Relaxed structures from a DFT study of C2H6 adsorbed on hydroxylated anatase TiO2(001), with 4.7 terminal OH per nm²

They can include metastable forms and reference structures, such as a clean host or a free molecule. Learned potentials proposed many of the starting structures, and made any amorphous part.

A slab (C2H18O78Ti36), relaxed in r2SCAN+rVV10 with the first 63 atoms held:
134
Lattice="11.3252 0 0 0 11.3252 0 0 0 33" pbc="T T F"
H 8.209 0.358 5
H 1.219 0.565 5.51
H 5.074 3.08 5.616
O 7.602 0.597 5.709
H 11.316 2.146 5.725
O 0.296 0.587 5.818
O 3.492 0.589 5.821
H 3.692 1.567 5.768
H 7.426 2.144 5.76
O 11.254 3.138 5.788
O 4.137 3.077 5.883
O 7.269 3.125 5.881
O 0.017 5.879 6.621
O 3.733 5.895 6.627
O 7.56 5.909 6.598
O 11.28 9.149 6.622
O 3.805 9.166 6.598
O 7.571 9.197 6.658
Ti 11.31 4.165 7.205
Ti 3.755 10.856 7.22
Ti 7.536 10.867 7.233
Ti 3.772 4.221 7.28
Ti 7.527 4.213 7.252
Ti 11.322 10.812 7.269
Ti -0.001 7.499 7.414
Ti 3.772 7.538 7.405
Ti 7.549 7.511 7.417
O 9.453 11.131 7.65
O 5.666 11.151 7.643
O 1.909 3.917 7.657
O 9.411 4.004 7.693
O 5.644 4.198 7.778
O 5.663 7.532 7.775
O 9.434 7.519 7.785
O 1.884 7.566 7.78
O 1.871 10.9 7.752
O 3.765 3.738 9.233
O 7.541 3.722 9.218
O 11.323 3.737 9.187
O 7.551 11.246 9.197
O 11.315 11.25 9.237
O 3.781 11.277 9.204
O 3.774 7.502 9.328
O 7.546 7.479 9.333
O 11.324 7.494 9.337
Ti 1.874 3.714 9.639
Ti 9.431 3.734 9.633
Ti 5.655 11.305 9.639
Ti 9.438 11.298 9.65
Ti 5.659 3.75 9.663
Ti 1.887 7.501 9.727
Ti 5.658 7.518 9.728
Ti 9.437 7.51 9.728
Ti 1.89 11.271 9.658
O 1.877 1.839 10.058
O 5.665 1.846 10.059
O 9.434 1.844 10.06
O 1.883 5.615 10.093
O 5.657 5.631 10.125
O 9.435 5.617 10.103
O 1.894 9.389 10.119
O 5.66 9.404 10.093
O 9.427 9.398 10.096
O 5.649 11.294 11.624
O 9.428 11.288 11.629
O 1.876 3.72 11.671
O 5.663 3.724 11.692
O 9.429 3.722 11.681
O 1.883 7.513 11.668
O 5.651 7.516 11.695
O 9.439 7.505 11.689
O 1.891 11.293 11.655
Ti 1.885 9.414 12.039
Ti 5.651 9.415 12.029
Ti 9.432 9.409 12.027
Ti 5.654 1.844 12.1
Ti 1.887 1.861 12.103
Ti 9.425 1.854 12.085
Ti 1.883 5.614 12.095
Ti 5.659 5.596 12.125
Ti 9.44 5.595 12.129
O 3.768 9.407 12.435
O 7.543 9.382 12.416
O 11.321 9.392 12.427
O 7.546 1.804 12.506
O 11.318 1.795 12.522
O 0 5.591 12.544
O 3.773 5.608 12.529
O 3.764 1.828 12.551
O 7.542 5.614 12.576
O 5.682 1.604 14.046
O 9.42 1.641 14.046
O 1.896 6.065 13.983
O 1.881 9.428 13.994
O 9.428 9.438 13.975
O 5.659 9.463 13.975
O 1.859 1.735 14.096
O 5.626 5.816 14.103
O 9.456 5.849 14.077
Ti 7.543 9.377 14.332
Ti 11.318 9.413 14.345
Ti 3.771 9.443 14.356
Ti 0.004 1.432 14.489
Ti 7.554 1.376 14.486
Ti 3.778 1.455 14.542
Ti 7.552 6.035 14.546
Ti 0.016 6.1 14.514
Ti 3.766 6.118 14.487
O 3.805 7.796 15.128
O 7.534 7.758 15.122
O 11.295 7.799 15.148
O 7.551 11.049 15.112
O 3.749 11.083 15.143
O 11.31 11.089 15.103
O 0.297 5.043 15.91
O 3.41 5.009 15.911
O 7.599 2.406 16.034
O 3.886 2.48 15.968
O 11.106 2.536 15.963
H 3.786 3.47 16.031
H 7.583 4.003 16.047
H 0.124 4.059 15.986
O 7.572 4.993 15.955
H 2.471 5.021 16.176
H 10.235 2.489 16.381
H 7.003 2.101 16.733
H 5.754 9.517 16.784
H 5.375 0.652 17.259
C 5.463 9.877 17.774
H 6.958 0.116 17.87
H 4.382 9.757 17.861
C 5.876 0.002 17.98
H 5.933 9.217 18.505
H 5.603 0.353 18.977

A slab (C2H18O78Ti36), relaxed in r2SCAN+rVV10 with the first 63 atoms held:
134
Lattice="11.3252 0 0 0 11.3252 0 0 0 33" pbc="T T F"
H 8.209 0.358 5
H 1.219 0.565 5.51
H 5.074 3.08 5.616
O 7.602 0.597 5.709
H 11.316 2.146 5.725
O 0.296 0.587 5.818
O 3.492 0.589 5.821
H 3.692 1.567 5.768
H 7.426 2.144 5.76
O 11.254 3.138 5.788
O 4.137 3.077 5.883
O 7.269 3.125 5.881
O 0.017 5.879 6.621
O 3.733 5.895 6.627
O 7.56 5.909 6.598
O 11.28 9.149 6.622
O 3.805 9.166 6.598
O 7.571 9.197 6.658
Ti 11.31 4.165 7.205
Ti 3.755 10.856 7.22
Ti 7.536 10.867 7.233
Ti 3.772 4.221 7.28
Ti 7.527 4.213 7.252
Ti 11.322 10.812 7.269
Ti -0.001 7.499 7.414
Ti 3.772 7.538 7.405
Ti 7.549 7.511 7.417
O 9.453 11.131 7.65
O 5.666 11.151 7.643
O 1.909 3.917 7.657
O 9.411 4.004 7.693
O 5.644 4.198 7.778
O 5.663 7.532 7.775
O 9.434 7.519 7.785
O 1.884 7.566 7.78
O 1.871 10.9 7.752
O 3.765 3.738 9.233
O 7.541 3.722 9.218
O 11.323 3.737 9.187
O 7.551 11.246 9.197
O 11.315 11.25 9.237
O 3.781 11.277 9.204
O 3.774 7.502 9.328
O 7.546 7.479 9.333
O 11.324 7.494 9.337
Ti 1.874 3.714 9.639
Ti 9.431 3.734 9.633
Ti 5.655 11.305 9.639
Ti 9.438 11.298 9.65
Ti 5.659 3.75 9.663
Ti 1.887 7.501 9.727
Ti 5.658 7.518 9.728
Ti 9.437 7.51 9.728
Ti 1.89 11.271 9.658
O 1.877 1.839 10.058
O 5.665 1.846 10.059
O 9.434 1.844 10.06
O 1.883 5.615 10.093
O 5.657 5.631 10.125
O 9.435 5.617 10.103
O 1.894 9.389 10.119
O 5.66 9.404 10.093
O 9.427 9.398 10.096
O 5.649 11.288 11.608
O 9.443 11.296 11.638
O 1.871 3.72 11.673
O 5.671 3.723 11.694
O 9.429 3.725 11.678
O 1.889 7.51 11.672
O 5.659 7.517 11.699
O 9.428 7.509 11.687
O 1.883 11.292 11.654
Ti 1.887 9.411 12.038
Ti 5.658 9.41 12.031
Ti 9.43 9.416 12.028
Ti 5.657 1.831 12.084
Ti 1.885 1.856 12.108
Ti 9.432 1.868 12.094
Ti 1.88 5.608 12.097
Ti 5.668 5.589 12.125
Ti 9.431 5.604 12.126
O 3.771 9.411 12.436
O 7.545 9.409 12.422
O 11.322 9.377 12.425
O 3.766 1.843 12.528
O 7.556 1.809 12.513
O 11.312 1.813 12.548
O 3.777 5.615 12.531
O 11.321 5.597 12.542
O 7.541 5.619 12.576
O 5.671 1.458 13.983
O 1.893 6.022 13.996
O 1.881 9.422 13.992
O 9.435 9.43 13.975
O 5.661 9.471 13.98
O 1.883 1.677 14.079
O 9.418 1.729 14.098
O 5.632 5.791 14.115
O 9.451 5.872 14.067
Ti 7.545 9.407 14.345
Ti 11.319 9.396 14.338
Ti 3.772 9.43 14.356
Ti 3.788 1.416 14.508
Ti 7.546 1.397 14.486
Ti 11.315 1.43 14.519
Ti 0.007 6.083 14.511
Ti 3.772 6.098 14.482
Ti 7.556 6.059 14.561
O 3.806 7.776 15.118
O 7.53 7.78 15.127
O 11.307 7.788 15.144
O 7.592 11.059 15.135
O 11.313 11.09 15.095
O 3.744 11.061 15.157
O 4.028 2.482 15.909
O 7.194 2.51 15.908
O 0.218 5.011 15.902
O 3.427 4.973 15.908
H 3.838 3.463 15.971
H 0.078 4.033 16.039
O 7.614 5.056 15.996
O -0.001 2.454 16.058
H 7.553 4.066 16.058
H 6.26 2.503 16.185
H 2.492 4.986 16.178
H 1.748 9.509 16.837
H 0.334 2.042 16.864
H 2.107 0.662 17.204
H 3.162 9.805 17.844
C 2.076 9.907 17.8
H 0.565 0.127 17.916
C 1.654 0.034 17.976
H 1.648 9.269 18.574
H 1.97 0.424 18.944

A slab (C2H18O78Ti36), relaxed in r2SCAN+rVV10 with the first 63 atoms held:
134
Lattice="11.3252 0 0 0 11.3252 0 0 0 33" pbc="T T F"
H 8.209 0.358 5
H 1.219 0.565 5.51
H 5.074 3.08 5.616
O 7.602 0.597 5.709
H 11.316 2.146 5.725
O 0.296 0.587 5.818
O 3.492 0.589 5.821
H 3.692 1.567 5.768
H 7.426 2.144 5.76
O 11.254 3.138 5.788
O 4.137 3.077 5.883
O 7.269 3.125 5.881
O 0.017 5.879 6.621
O 3.733 5.895 6.627
O 7.56 5.909 6.598
O 11.28 9.149 6.622
O 3.805 9.166 6.598
O 7.571 9.197 6.658
Ti 11.31 4.165 7.205
Ti 3.755 10.856 7.22
Ti 7.536 10.867 7.233
Ti 3.772 4.221 7.28
Ti 7.527 4.213 7.252
Ti 11.322 10.812 7.269
Ti -0.001 7.499 7.414
Ti 3.772 7.538 7.405
Ti 7.549 7.511 7.417
O 9.453 11.131 7.65
O 5.666 11.151 7.643
O 1.909 3.917 7.657
O 9.411 4.004 7.693
O 5.644 4.198 7.778
O 5.663 7.532 7.775
O 9.434 7.519 7.785
O 1.884 7.566 7.78
O 1.871 10.9 7.752
O 3.765 3.738 9.233
O 7.541 3.722 9.218
O 11.323 3.737 9.187
O 7.551 11.246 9.197
O 11.315 11.25 9.237
O 3.781 11.277 9.204
O 3.774 7.502 9.328
O 7.546 7.479 9.333
O 11.324 7.494 9.337
Ti 1.874 3.714 9.639
Ti 9.431 3.734 9.633
Ti 5.655 11.305 9.639
Ti 9.438 11.298 9.65
Ti 5.659 3.75 9.663
Ti 1.887 7.501 9.727
Ti 5.658 7.518 9.728
Ti 9.437 7.51 9.728
Ti 1.89 11.271 9.658
O 1.877 1.839 10.058
O 5.665 1.846 10.059
O 9.434 1.844 10.06
O 1.883 5.615 10.093
O 5.657 5.631 10.125
O 9.435 5.617 10.103
O 1.894 9.389 10.119
O 5.66 9.404 10.093
O 9.427 9.398 10.096
O 5.648 11.287 11.607
O 9.445 11.296 11.639
O 1.872 3.721 11.673
O 5.669 3.722 11.694
O 9.426 3.725 11.677
O 1.889 7.51 11.672
O 5.66 7.517 11.698
O 9.429 7.508 11.687
O 1.881 11.292 11.655
Ti 1.888 9.411 12.038
Ti 5.66 9.409 12.03
Ti 9.433 9.415 12.029
Ti 5.655 1.83 12.083
Ti 1.884 1.857 12.109
Ti 9.43 1.868 12.094
Ti 1.88 5.609 12.097
Ti 5.668 5.589 12.125
Ti 9.43 5.603 12.126
O 3.772 9.411 12.434
O 7.547 9.41 12.422
O 11.324 9.374 12.428
O 3.764 1.842 12.531
O 7.553 1.808 12.51
O 11.312 1.817 12.548
O 3.777 5.615 12.531
O 11.321 5.595 12.54
O 7.54 5.619 12.576
O 5.669 1.45 13.982
O 1.893 6.024 13.994
O 1.882 9.424 13.994
O 9.437 9.428 13.975
O 5.663 9.47 13.979
O 1.882 1.681 14.082
O 9.413 1.734 14.095
O 5.631 5.791 14.115
O 9.451 5.868 14.067
Ti 7.548 9.406 14.345
Ti 11.324 9.396 14.341
Ti 3.776 9.429 14.353
Ti 3.786 1.413 14.511
Ti 7.543 1.396 14.485
Ti 11.311 1.438 14.517
Ti 0.007 6.081 14.509
Ti 3.771 6.098 14.482
Ti 7.556 6.058 14.561
O 3.805 7.777 15.119
O 7.531 7.779 15.127
O 11.304 7.785 15.141
O 7.594 11.058 15.135
O 11.305 11.098 15.084
O 3.743 11.056 15.16
O 4.038 2.482 15.907
O 7.186 2.509 15.905
O 0.223 5.011 15.901
O 3.423 4.971 15.905
H 3.842 3.463 15.97
H 0.076 4.034 16.041
O 7.613 5.055 15.997
O 11.31 2.458 16.061
H 7.548 4.064 16.057
H 6.25 2.504 16.176
H 2.487 4.979 16.171
H 0.258 2.046 16.889
H 1.814 0.494 16.979
H 2.056 9.328 17.036
H 0.406 9.757 17.493
C 1.454 9.843 17.788
C 1.874 11.298 17.936
H 2.908 0.063 18.272
H 1.245 0.494 18.664
H 1.573 9.294 18.723

A slab (C2H18O78Ti36), relaxed in r2SCAN+rVV10 with the first 63 atoms held:
134
Lattice="11.3252 0 0 0 11.3252 0 0 0 33" pbc="T T F"
H 8.209 0.358 5
H 1.219 0.565 5.51
H 5.074 3.08 5.616
O 7.602 0.597 5.709
H 11.316 2.146 5.725
O 0.296 0.587 5.818
O 3.492 0.589 5.821
H 3.692 1.567 5.768
H 7.426 2.144 5.76
O 11.254 3.138 5.788
O 4.137 3.077 5.883
O 7.269 3.125 5.881
O 0.017 5.879 6.621
O 3.733 5.895 6.627
O 7.56 5.909 6.598
O 11.28 9.149 6.622
O 3.805 9.166 6.598
O 7.571 9.197 6.658
Ti 11.31 4.165 7.205
Ti 3.755 10.856 7.22
Ti 7.536 10.867 7.233
Ti 3.772 4.221 7.28
Ti 7.527 4.213 7.252
Ti 11.322 10.812 7.269
Ti -0.001 7.499 7.414
Ti 3.772 7.538 7.405
Ti 7.549 7.511 7.417
O 9.453 11.131 7.65
O 5.666 11.151 7.643
O 1.909 3.917 7.657
O 9.411 4.004 7.693
O 5.644 4.198 7.778
O 5.663 7.532 7.775
O 9.434 7.519 7.785
O 1.884 7.566 7.78
O 1.871 10.9 7.752
O 3.765 3.738 9.233
O 7.541 3.722 9.218
O 11.323 3.737 9.187
O 7.551 11.246 9.197
O 11.315 11.25 9.237
O 3.781 11.277 9.204
O 3.774 7.502 9.328
O 7.546 7.479 9.333
O 11.324 7.494 9.337
Ti 1.874 3.714 9.639
Ti 9.431 3.734 9.633
Ti 5.655 11.305 9.639
Ti 9.438 11.298 9.65
Ti 5.659 3.75 9.663
Ti 1.887 7.501 9.727
Ti 5.658 7.518 9.728
Ti 9.437 7.51 9.728
Ti 1.89 11.271 9.658
O 1.877 1.839 10.058
O 5.665 1.846 10.059
O 9.434 1.844 10.06
O 1.883 5.615 10.093
O 5.657 5.631 10.125
O 9.435 5.617 10.103
O 1.894 9.389 10.119
O 5.66 9.404 10.093
O 9.427 9.398 10.096
O 5.645 11.288 11.608
O 9.439 11.294 11.636
O 1.868 3.72 11.671
O 5.667 3.721 11.694
O 9.433 3.723 11.68
O 1.89 7.511 11.672
O 5.658 7.517 11.699
O 9.428 7.508 11.687
O 1.886 11.294 11.656
Ti 1.888 9.413 12.04
Ti 5.656 9.409 12.03
Ti 9.43 9.413 12.028
Ti 5.652 1.83 12.084
Ti 1.886 1.86 12.106
Ti 9.43 1.863 12.095
Ti 1.88 5.611 12.096
Ti 5.668 5.589 12.125
Ti 9.434 5.6 12.126
O 3.77 9.414 12.439
O 7.544 9.409 12.421
O 11.322 9.382 12.425
O 3.761 1.843 12.536
O 7.553 1.81 12.507
O 11.316 1.802 12.547
O 3.776 5.611 12.527
O 11.322 5.601 12.539
O 7.542 5.616 12.575
O 5.67 1.453 13.983
O 1.893 6.02 13.992
O 1.879 9.432 13.994
O 9.434 9.428 13.973
O 5.66 9.474 13.979
O 1.877 1.724 14.096
O 9.415 1.703 14.091
O 5.632 5.792 14.113
O 9.453 5.864 14.068
Ti 7.545 9.402 14.344
Ti 11.319 9.405 14.338
Ti 3.774 9.438 14.359
Ti 0.005 1.435 14.514
Ti 3.787 1.429 14.521
Ti 7.544 1.385 14.476
Ti 0.009 6.091 14.511
Ti 3.769 6.097 14.478
Ti 7.557 6.053 14.557
O 3.793 7.776 15.104
O 7.536 7.772 15.121
O 11.306 7.794 15.142
O 7.592 11.053 15.137
O 11.297 11.095 15.098
O 3.728 11.071 15.157
O 4.067 2.497 15.91
O 7.221 2.498 15.91
O 0.237 5.031 15.909
O 3.434 4.982 15.912
O 11.273 2.488 16.039
H 3.863 3.476 15.981
H 0.1 4.047 16.017
H 7.547 4.059 16.048
O 7.612 5.051 15.996
H 6.291 2.484 16.2
H 2.504 4.992 16.199
H 10.704 2.221 16.77
H 5.739 9.457 16.751
H 5.375 6.987 17.22
C 5.367 9.1 17.716
H 4.281 9.211 17.709
H 6.867 7.545 17.959
C 5.782 7.66 17.976
H 5.76 9.779 18.475
H 5.423 7.317 18.948
